Relaxed structures: amorphous Sn54In27Si19 oxide

A learned potential made each cell by melting and quenching, and DFT then relaxed it at 0 K.

A cell of the glass, with its volume free (In10O67Si7Sn19), relaxed in r2SCAN+rVV10:
103
Lattice="10.879 0 0 0 10.879 0 0 0 10.879" pbc="T T T"
Sn 5.771 5.088 0.038
O 2.202 8.742 0.192
In 3.711 10.127 0.2
In 6.626 0.601 0.306
O 4.648 1.021 0.387
Sn 3.266 2.602 0.597
O 1.384 6.287 0.733
O 10.085 5.062 0.894
O 0.012 8.885 0.945
O 4.937 3.613 1
Sn 8.897 3.398 1.183
O 8.402 7.831 1.189
Sn 2.994 7.207 1.359
Sn 6.393 8.052 1.372
Si 0.706 5.129 1.615
Sn 9.126 9.663 1.619
O 7.505 1.993 1.664
O 1.789 3.898 1.694
O 4.47 8.477 1.687
O 6.012 6.076 1.83
O 10.4 0.313 2.072
O 2.869 10.488 2.078
O 7.149 9.987 2.183
Sn 1.056 9.792 2.509
O 3.35 2.128 2.617
O 10.245 3.13 2.632
O 7.934 4.333 2.922
O 3.437 5.911 2.951
O 1.99 8.084 2.984
O 0.442 5.642 3.186
Sn 6.66 2.736 3.376
O 10.146 9.011 3.397
In 3.016 3.854 3.546
O 6.409 7.908 3.522
O 5.699 0.925 3.644
Sn 3.612 0.498 3.705
In 10.263 1.455 3.772
O 5.215 4.059 3.848
Sn 5.363 6.131 3.792
O 1.529 0.161 4.115
In 9.676 4.56 4.127
Sn 6.391 9.844 4.223
Sn 1.923 6.716 4.416
O 8.256 2.218 4.664
O 4.444 9.851 4.776
O 0.514 2.778 5.068
O 8.13 10.2 5.076
O 2.243 4.866 5.166
O 3.868 7.081 5.165
Sn 9.906 9.097 5.338
O 3.379 1.712 5.353
O 6.701 5.849 5.377
O 0.533 7.523 5.548
O 10.2 0.383 5.616
In 1.361 1.077 5.996
O 10.148 5.119 6.049
O 8.772 7.543 5.972
O 6.222 8.474 6.055
Si 7.219 7.198 6.193
Sn 8.303 1.093 6.379
O 6.369 0.688 6.501
O 4.726 3.718 6.457
Sn 4.141 8.592 6.478
O 2.356 9.509 6.476
Sn 0.94 4.139 6.554
Si 3.817 2.467 6.757
O 10.613 9.133 7.223
O 2.313 2.841 7.287
In 6.328 4.619 7.265
O 7.801 3.106 7.394
In 10.533 6.847 7.53
O 6.971 6.663 7.717
Si 1.245 9.659 7.679
O 1.601 5.677 7.816
O 1.267 0.395 7.92
Si 5.634 0.504 7.944
O 4.276 1.392 7.868
O 10.738 3.041 7.924
O 5.08 9.805 8.005
O 4.331 7.324 8.132
O 9.05 0.608 8.169
O 9.27 5.51 8.683
O 1.706 8.689 8.844
O 8.094 8.992 8.76
Sn 9.037 3.555 8.875
Sn 6.176 8.211 8.925
O 5.143 4.683 8.996
Sn 3.239 5.503 9.003
O 6.563 0.926 9.146
Si 9.031 10.256 9.244
In 1.058 2.077 9.315
O 10.612 9.999 9.634
O 10.651 7.417 9.677
O 2.546 3.733 9.851
Si 0.665 8.707 10.228
O 9.827 2.577 10.415
O 6.738 6.857 10.359
In 8.988 6.496 10.536
O 7.711 4.3 10.597
O 5.811 9.341 10.601
O 3.977 6.257 10.718
O 2.07 1.136 10.773
O 8.506 10.641 10.786

A cell of the glass, with its volume free (In10O65Si6Sn19), relaxed in r2SCAN+rVV10:
100
Lattice="10.74 0 0 0 10.74 0 0 0 10.74" pbc="T T T"
O 5.33 6.73 0.103
O 0.319 0.579 0.302
O 8.927 9.753 0.34
O 8.964 1.926 0.4
O 6.622 4.412 0.428
O 2.413 4.776 0.411
O 2.876 1.883 0.464
O 10.52 5.404 0.503
Sn 4.578 0.892 0.657
Si 10.557 2.114 0.776
Sn 4.036 8.188 0.806
Sn 4.395 5.146 1.025
In 8.467 5.404 1.103
O 6.45 1.625 1.32
Sn 0.349 9.521 1.323
O 2.384 9.379 1.657
In 1.293 5.896 1.925
O 3.262 6.645 1.929
In 8.122 0.366 1.996
O 8.359 7.244 2.186
O 0.135 2.58 2.272
O 4.602 3.57 2.258
O 0.23 7.83 2.447
In 2.576 2.438 2.511
O 4.203 0.915 2.59
O 8.041 4.11 2.612
O 4.822 8.837 2.577
O 5.728 6.125 2.766
O 10.023 10.462 2.756
Sn 6.428 2.964 3.06
O 1.922 4.337 3.237
Si 9.651 7.204 3.233
O 10.212 5.672 3.349
In 6.717 8.109 3.313
Sn 3.361 10.013 3.327
O 1.786 0.623 3.396
O 7.061 10.13 3.508
O 8.142 1.81 3.659
In 9.646 3.655 3.825
Si 5.369 5.778 4.302
Sn 0.126 0.483 4.441
O 8.999 8.02 4.453
O 5.774 1.875 4.668
Si 2.598 4.392 4.726
O 6.269 4.458 4.686
O 3.85 5.432 4.715
O 3.061 2.826 4.827
O 5.924 7.145 5.07
O 3.897 10.562 5.133
O 0.013 2.381 5.162
Sn 7.253 0.51 5.298
O 2.976 8.018 5.512
O 9.252 0.048 5.554
O 0.845 9.868 5.712
O 1.567 4.938 5.839
O 9.016 4.412 5.855
Sn 4.247 1.709 6.03
O 0.141 7.186 6.021
O 7.376 9.321 6.166
Sn 9.577 8.865 6.258
O 7.913 2.112 6.521
In 6.799 3.939 6.627
Sn 2.776 9.706 6.602
Sn 2.045 6.738 6.719
O 5.796 0.689 6.898
Sn 9.777 2.591 6.929
Sn 6.208 7.927 6.974
O 4.662 3.444 7.108
Sn 9.915 5.763 7.071
O 2.842 0.916 7.277
O 8.632 7.258 7.36
O 6.191 6.014 7.513
O 4.59 9.101 7.576
O 3.498 5.836 7.707
O 1.721 8.515 7.857
O 10.647 1.333 8.234
O 10.19 4.09 8.188
Si 3.776 4.334 8.198
O 9.665 9.533 8.227
O 0.75 6.22 8.392
O 2.362 3.57 8.53
O 7.35 3.931 8.621
Sn 5.784 10.432 8.7
O 6.791 8.659 8.832
O 7.565 0.722 9.175
In 2.015 1.546 9.22
Sn 9.472 0.32 9.525
O 5.096 1.461 9.531
Sn 6.403 5.59 9.456
In 8.768 8.161 9.489
Si 1.835 8.783 9.464
O 4.663 4.445 9.573
O 2.374 10.289 9.59
Sn 0.965 4.716 9.7
O 8.189 6.327 10.008
In 6.952 2.544 10.102
O 2.862 7.703 10.05
O 0.553 2.875 10.321
O 0.405 8.573 10.284
O 5.046 9.81 10.702

A cell of the glass, with its volume free (In8O64Si7Sn19), relaxed in r2SCAN+rVV10:
98
Lattice="10.693 0 0 0 10.693 0 0 0 10.693" pbc="T T T"
O 0.706 4.678 0.129
O 8.791 5.005 0.441
O 2.554 7.285 0.529
O 5.216 1.113 0.63
Si 7.515 4.055 0.649
O 2.629 2.546 0.829
O 8.166 2.518 0.878
O 7.953 7.975 0.93
O 5.284 6.93 0.992
Sn 9.837 8.833 1.043
O 10.475 6.875 1.058
In 3.734 8.7 1.441
O 10.456 1.325 1.478
O 8.432 10.324 1.623
O 6.611 4.4 1.931
In 1.575 6.238 1.999
O 5.549 9.573 2.084
O 0.549 9.325 2.333
O 3.419 5.095 2.377
O 3.055 10.479 2.465
Sn 8.719 1.518 2.615
Sn 2.604 3.305 2.647
Sn 4.897 0.702 2.685
Sn 5.344 5.792 2.659
Sn 7.317 9 2.725
Sn 1.149 0.356 3.022
O 0.893 4.509 2.959
O 4.424 2.592 3.084
O 6.803 1.434 3.249
O 6.963 6.979 3.308
O 4.164 7.431 3.294
O 9.14 8.095 3.405
O 9.362 5.544 3.705
O 1.598 2.076 3.778
O 9.395 3.019 3.768
O 1.594 7.478 3.784
O 9.413 0.293 3.989
Si 10.34 4.277 4.007
Si 8.397 6.753 4.068
O 5.687 4.928 4.457
Si 3.068 7.472 4.489
In 5.902 2.774 4.673
In 0.003 8.556 4.742
O 6.984 9.585 4.659
O 4.774 0.461 4.964
O 1.168 10.314 4.954
O 2.963 5.994 5.262
O 0.342 4.355 5.524
O 3.457 8.617 5.52
Sn 8.262 0.313 5.635
O 8.409 7.067 5.63
O 7.313 2.061 6.049
O 4.326 3.256 6.007
Sn 5.3 9.34 5.992
Sn 4.692 5.305 6.191
O 9.809 9.776 6.243
Si 0.528 0.235 6.418
O 0.288 7.252 6.447
O 5.773 7.295 6.407
O 9.926 1.408 6.529
O 1.612 1.447 6.749
In 3.639 1.449 6.697
O 8.637 4.53 6.914
Sn 1.577 5.794 6.889
Sn 10.183 3.295 7.124
Sn 7.548 6.296 7.209
O 7.104 10.186 7.157
O 6.174 4.811 7.343
O 4.378 10.313 7.582
O 3.4 5.417 7.697
O 1.017 9.898 7.7
In 7.185 3.118 7.988
O 1.067 4.149 8.03
Sn 0.025 8.174 8.343
O 8.702 8.45 8.335
O 1.847 7.214 8.447
Si 7.879 9.814 8.544
O 5.805 1.773 8.738
O 9.12 2.979 8.896
O 3.215 1.856 9.013
O 7.504 6.278 9.146
O 10.14 6.378 9.145
O 4.889 7.644 9.136
O 8.743 0.288 9.185
In 1.861 0.038 9.403
Sn 5.036 0.093 9.476
Sn 3.381 6.508 9.518
O 0.666 1.726 9.564
O 6.643 9.514 9.62
Sn 1.872 3.347 9.796
O 6.551 3.945 10.056
O 3.475 4.593 10.135
O 0.187 9.318 10.102
Sn 9.553 1.647 10.325
Sn 6.533 7.5 10.252
O 3.476 9.828 10.293
In 4.763 2.912 10.369
Si 10.144 5.714 10.595

A cell of the glass, with its volume free (In10O67Si7Sn19), relaxed in r2SCAN+rVV10:
103
Lattice="11.0565 0 0 0 11.0565 0 0 0 11.0565" pbc="T T T"
Sn 1.086 6.202 -0.001
Sn 6.861 8.009 0.003
O 10.413 5.176 0.162
O 3.103 0.141 0.477
Sn 4.089 7.151 0.501
O 5.069 8.944 0.659
O 8.101 4.665 1.12
In 10.187 9.08 1.105
O 5.925 6.529 1.204
O 0.347 10.746 1.315
O 8.42 7.841 1.38
O 5.489 0.566 1.507
O 0.111 7.31 1.467
O 10.632 2.795 1.692
O 3.564 2.899 1.724
Sn 6.135 4.56 1.729
O 1.561 5.199 1.737
Sn 9.402 6.079 1.672
O 8.458 1.433 1.913
Sn 1.532 3.239 2.085
O 3.015 7.44 2.169
Sn 3.646 0.834 2.333
Si 9.601 2.179 2.825
O 6.472 3.092 2.945
Sn 6.705 1.132 2.992
O 1.856 1.466 3.029
O 2.557 10.083 2.987
O 10.043 9.474 3.192
O 4.924 5.202 3.262
Si 3.261 8.627 3.252
Sn 0.653 10.929 3.283
In 1.224 6.282 3.498
O 7.366 10.337 3.461
O 10.098 6.096 3.563
O 4.778 8.876 3.6
O 9.145 3.451 3.695
O 10.295 1.127 3.827
O 4.798 0.993 3.969
O 1.173 3.976 3.957
Si 8.64 9.581 4.002
O 7.348 5.561 4.375
O 2.316 7.97 4.438
O 7.966 8.117 4.39
Si 5.723 5.302 4.648
O 7.219 1.603 4.93
In 6.038 8.583 5.107
Sn 7.924 3.485 5.214
O 2.348 5.617 5.32
Sn 9.046 6.586 5.255
O 0.762 10.407 5.306
O 10.679 7.85 5.447
Si 1.864 4.024 5.45
O 5.118 6.545 5.543
O 9.168 10.095 5.495
O 5.887 3.947 5.594
O 2.994 2.954 5.713
In 4.794 2.035 5.787
Si 10.637 9.386 5.911
Sn 3.185 7.253 6.138
O 8.982 4.854 6.308
O 6.158 10.338 6.334
O 9.034 2.247 6.624
O 0.71 4.098 6.585
In 7.799 0.552 6.66
O 4.546 8.644 6.668
O 3.634 0.161 6.778
O 2.012 8.775 6.985
O 8.523 7.333 7.103
Sn 1.67 10.843 7.227
Si 4.812 10.146 7.285
O 6.117 1.758 7.424
O 10.779 9.684 7.488
Sn 10.617 2.897 7.572
O 0.88 1.46 7.88
O 3.023 6.632 8.037
In 8.433 5.596 8.339
O 8.297 10.552 8.318
O 6.601 4.676 8.461
In 9.308 8.629 8.611
O 4.095 3.624 8.761
In 4.68 5.598 8.819
O 9.752 4.046 8.934
Sn 1.874 8.214 8.879
O 4.903 10.065 8.871
Sn 6.057 2.822 9.104
O 1.825 10.258 9.174
O 0.245 7.176 9.358
O 5.272 7.246 9.84
O 8.206 7.223 9.764
Sn 8.581 0.293 10.108
O 4.778 1.583 10.087
O 7.709 2.143 10.079
O 10.247 1.442 10.178
O 9.853 9.76 10.3
In 1.141 0.6 10.642
Sn 3.589 3.227 10.731
O 3.089 5.399 10.704
O 2.355 7.893 10.772
O 7.09 10.143 10.803
Sn 4.996 10.745 10.766
In 9.443 3.286 10.932
O 1.652 2.699 10.981
O 5.486 4 10.979

A cell of the glass, with its volume free (In10O65Si6Sn19), relaxed in r2SCAN+rVV10:
100
Lattice="10.8805 0 0 0 10.8805 0 0 0 10.8805" pbc="T T T"
In 4.842 3.463 0.007
O 3.102 2.508 0.505
O 10.088 3.274 0.542
O 8.412 5.738 0.56
O 7.807 1.726 0.683
O 6.203 7.169 0.848
O 1.531 4.847 1.109
In 9.713 0.857 1.175
O 9.311 8.352 1.207
Si 4.701 0.076 1.318
Sn 7.322 8.874 1.291
O 3.094 10.584 1.259
O 0.919 1.313 1.516
Sn 10.262 5.039 1.5
O 5.842 4.087 1.715
O 5.432 9.556 1.862
Sn 2.085 3.196 2.117
Sn 7.024 5.721 2.141
O 7.968 10.538 2.238
In 7.182 2.544 2.489
O 5.188 1.027 2.583
O 8.377 4.332 2.659
O 10.5 10.319 2.769
Sn 10.448 8.23 2.924
Sn 1.695 10.73 2.879
O 0.297 3.711 2.976
O 10.454 6.302 2.985
O 7.57 7.572 2.971
O 1.584 8.58 3.05
O 9.364 1.782 3.221
O 2.567 1.644 3.345
O 3.159 4.159 3.655
Sn 5.318 10.313 3.933
Si 10.279 2.882 4.017
O 3.367 10.17 3.96
O 6.098 5.874 4.061
Sn 8.706 10.705 4.071
O 7.149 1.461 4.338
O 9.397 8.678 4.589
O 4.911 8.38 4.686
Sn 6.798 7.694 4.839
O 7.039 9.767 4.751
O 0.503 2.036 4.913
O 5.182 3.087 4.887
Sn 4.472 5.109 4.863
Sn 2.668 8.543 4.902
O 1.179 10.408 4.924
O 9.547 3.857 5.024
In 3.132 2.47 5.079
O 2.969 6.506 5.085
Si 6.165 1.945 5.54
Si 0.271 0.604 5.652
O 5.046 0.65 5.667
O 9.575 0.324 5.758
O 0.98 7.852 5.888
O 1.932 3.988 6.229
Sn 1.503 5.95 6.393
Si 9.409 4.463 6.515
O 10.353 5.853 6.623
In 9.814 8.084 6.58
O 7.904 4.908 6.665
O 7.566 7.711 6.657
O 4.742 5.108 6.795
O 3.256 9.318 6.81
O 6.788 2.319 6.921
O 0.787 0.806 7.163
O 3.246 1.885 7.184
O 10.205 3.267 7.406
Sn 4.229 0.105 7.547
Sn 1.427 2.748 7.733
In 6.325 4.192 7.754
O 8.926 9.547 7.866
O 2.2 6.567 8.141
O 6.126 10.808 8.202
Sn 7.104 8.876 8.411
O 0.451 8.835 8.474
In 10.279 0.061 8.597
Sn 2.452 8.57 8.553
O 5.232 8.279 8.664
O 1.062 4.255 9.053
O 8.93 4.816 9.078
O 2.962 10.523 9.099
O 8.835 1.511 9.15
O 0.682 1.79 9.388
O 6.036 2.796 9.389
O 8.367 7.432 9.387
Sn 9.98 3.225 9.484
O 6.489 5.566 9.461
Sn 6.946 1.029 9.849
Si 8.036 5.889 9.854
In 4.898 6.9 10.126
O 3.827 5.132 10.204
Sn 1.9 5.731 10.169
In 10.205 8.311 10.227
O 2.839 7.674 10.331
O 7.421 9.832 10.313
O 10.695 10.411 10.613
In 2.007 0.765 10.658
O 0.084 6.439 10.702
O 5.158 0.701 10.803

A cell of the glass, with its volume free (In10O67Si7Sn19), relaxed in r2SCAN+rVV10:
103
Lattice="10.9307 0 0 0 10.9307 0 0 0 10.9307" pbc="T T T"
O 9.101 0.05 0.028
O 4.318 2.725 0.289
O 0.62 10.144 0.336
O 1.294 1.929 0.46
Sn 3.214 4.329 0.658
O 4.874 5.475 0.731
O 7.13 3.642 0.863
O 10.698 4.765 1.039
In 9.118 3.193 1.338
O 5.112 9.085 1.296
Sn 0.562 6.556 1.441
O 7.815 6.647 1.438
In 4.122 7.303 1.477
O 2.457 5.947 1.576
O 2.293 8.544 1.636
Si 8.687 10.904 1.594
O 7.69 9.697 1.971
Si 1.489 2.054 2.094
O 10.406 8.08 2.077
O 8.265 1.416 2.23
In 6.349 5.074 2.214
O 2.522 3.319 2.291
O 5.286 0.889 2.353
Sn 0.832 9.79 2.422
O 1.824 0.595 2.645
O 9.958 10.659 2.657
O 0.031 2.547 2.774
In 8.422 7.855 3.038
Sn 5.809 10.006 2.96
O 8.844 4.142 3.195
O 4.586 6.095 3.301
O 0.71 5.87 3.486
O 6.365 8.217 3.604
O 6.036 3.414 3.741
Sn 4.876 1.791 3.991
Sn 10.72 4.181 3.955
O 4.029 10.039 4.061
In 2.669 5.579 4.164
O 1.343 9.271 4.242
In 8.868 0.77 4.279
O 7.055 5.873 4.254
O 6.961 10.803 4.527
O 3.081 2.186 4.59
Si 2.856 9.198 4.805
Sn 7.635 4.052 4.878
Sn 5.446 7.109 4.931
O 3.265 7.583 4.851
O 9.071 8.089 4.932
O 1.288 3.847 5.237
O 8.638 2.387 5.535
O 9.61 4.869 5.503
O 9.834 10.582 5.734
Si 2.024 2.46 5.779
O 3.758 4.886 5.832
O 5.317 1.394 5.911
O 0.904 1.311 5.984
Si 9.306 9.076 6.14
O 5.123 8.717 6.211
O 2.583 9.777 6.38
In 6.251 10.457 6.539
O 6.593 3.8 6.613
O 5.611 6.338 6.841
Sn 4.807 2.853 7.148
Si 9.875 5.198 7.085
O 10.642 8.772 7.097
O 2.83 2.646 7.188
Si 4.109 5.694 7.192
O 8.027 9.202 7.169
Sn 0.743 10.641 7.166
O 8.466 5.912 7.432
O 0.254 6.071 7.466
In 8.686 2.224 7.724
O 3.098 6.826 7.675
Sn 3.721 8.708 7.796
O 10.101 3.771 7.891
O 7.345 0.686 7.998
Sn 6.805 5.148 8.181
O 4.652 4.599 8.301
O 4.966 10.169 8.329
O 9.945 0.358 8.444
O 1.631 9.077 8.633
O 1.396 0.859 8.817
Sn 0.069 7.559 8.786
O 4.915 1.932 8.867
O 7.357 3.372 9.054
Sn 8.282 10.169 9.057
O 9.479 8.603 9.644
In 2.986 1.832 9.732
O 6.62 6.284 9.714
O 9.78 6.108 9.821
O 2.122 4.006 9.931
In 0.037 4.309 9.87
O 3.965 8.285 9.945
O 7.009 8.959 10.029
Sn 10.897 0.85 10.268
O 9.83 2.576 10.358
Sn 5.246 9.981 10.378
Sn 6.162 2.471 10.454
Sn 8.146 7.213 10.46
O 1.143 7.298 10.494
Sn 2.229 9.156 10.606
O 3.408 10.833 10.611
O 6.535 0.558 10.739
